Relaxed structures from a DFT study of the aqueous cleavage of the Si-N bond of Si(OSiH3)2(OH)-NHSiH3 (a cluster model of silicon oxynitride) by acid hydrolysis with H3O⁺; 3 further explicit waters

They can include metastable forms and fragments. Learned potentials proposed many of the starting structures.

The reactants' complex (20 H, 1 N, 7 O and 4 Si atoms, charge +1, singlet), relaxed in B3LYP-D4 in a continuum of water:
32
pbc="F F F"
O 0.269 1.392 1.306
Si 0.942 0.08 0.672
O 1.698 -0.775 1.799
Si 3.016 -1.299 2.652
O 1.878 0.349 -0.607
Si 2.496 1.271 -1.831
N -0.357 -1.023 0.066
Si -0.053 -2.825 0.073
O -2.841 -0.342 1.253
O -0.994 3.053 -0.262
O -2.985 1.319 -0.952
O -1.231 -0.194 -2.429
H -0.195 2.061 0.709
H 2.838 -2.745 2.906
H 3.083 -0.555 3.929
H 4.239 -1.06 1.853
H 2.605 2.678 -1.38
H 3.829 0.732 -2.176
H 1.588 1.183 -2.998
H -1.243 -0.83 0.598
H 1.293 -3.022 -0.496
H -1.11 -3.415 -0.77
H -0.144 -3.265 1.476
H -2.813 0.101 2.117
H -0.609 -0.726 -0.922
H -3.488 -1.058 1.355
H -0.478 3.267 -1.055
H -1.753 2.504 -0.582
H -3.881 1.605 -1.187
H -3.075 0.748 -0.152
H -1.914 0.414 -2.058
H -0.611 0.377 -2.909

The products' complex (20 H, 1 N, 7 O and 4 Si atoms, charge +1, singlet), relaxed in B3LYP-D4 in a continuum of water:
32
pbc="F F F"
O -1.934 -1.261 0.792
Si -0.504 -0.658 1.279
O 0.706 -1.032 0.244
Si 1.321 -2.298 -0.628
O -0.176 -1.308 2.726
Si 0.915 -2.068 3.702
N 0.921 1.957 -0.845
Si 2.674 1.433 -0.756
O -2.831 2.098 0.695
O -2.875 0.19 -1.295
O -0.529 0.974 1.355
O -0.598 0.572 -2.803
H -2.352 -0.83 0.003
H 2.783 -2.351 -0.409
H 1.033 -2.071 -2.064
H 0.692 -3.564 -0.181
H 1.53 -1.076 4.614
H 0.198 -3.098 4.486
H 1.965 -2.703 2.869
H 0.394 1.684 0.019
H 3.454 2.557 -1.308
H 2.965 1.188 0.666
H 2.789 0.226 -1.59
H -2.73 3.005 0.366
H -2.979 1.542 -0.105
H 0.811 2.973 -0.955
H -2.119 0.311 -1.919
H 0.405 1.505 -1.639
H -1.399 1.447 1.193
H -0.723 1.02 -3.655
H -3.631 -0.09 -1.833
H -0.173 -0.274 -3.025

An intermediate (20 H, 1 N, 7 O and 4 Si atoms, charge +1, singlet), relaxed in B3LYP-D4 in a continuum of water:
32
pbc="F F F"
O 1.146 0.533 1.411
Si 0.687 -0.057 -0.046
O 0.222 -1.623 -0.224
Si -0.993 -2.649 -0.657
O 0.745 0.907 -1.369
Si -0.011 1.363 -2.757
N 2.538 -0.604 -0.355
Si 2.811 -1.749 -1.731
O -1.502 2.971 0.683
O -0.675 1.797 3.037
O -1.132 0.438 0.204
O -2.289 -0.396 2.452
H 0.499 0.997 1.995
H -0.379 -3.964 -0.948
H -1.686 -2.14 -1.863
H -1.964 -2.787 0.454
H -0.972 2.457 -2.476
H -0.734 0.21 -3.345
H 1.023 1.842 -3.702
H 2.892 -1.028 0.512
H 2.638 -3.114 -1.203
H 4.193 -1.536 -2.212
H 1.836 -1.435 -2.791
H 3.102 0.247 -0.473
H -0.855 3.561 0.265
H -1.188 2.847 1.607
H -0.445 2.034 3.948
H -1.332 1.069 3.096
H -1.594 0.051 1.003
H -1.294 1.437 0.273
H -3.259 -0.403 2.45
H -2.027 -1.279 2.762
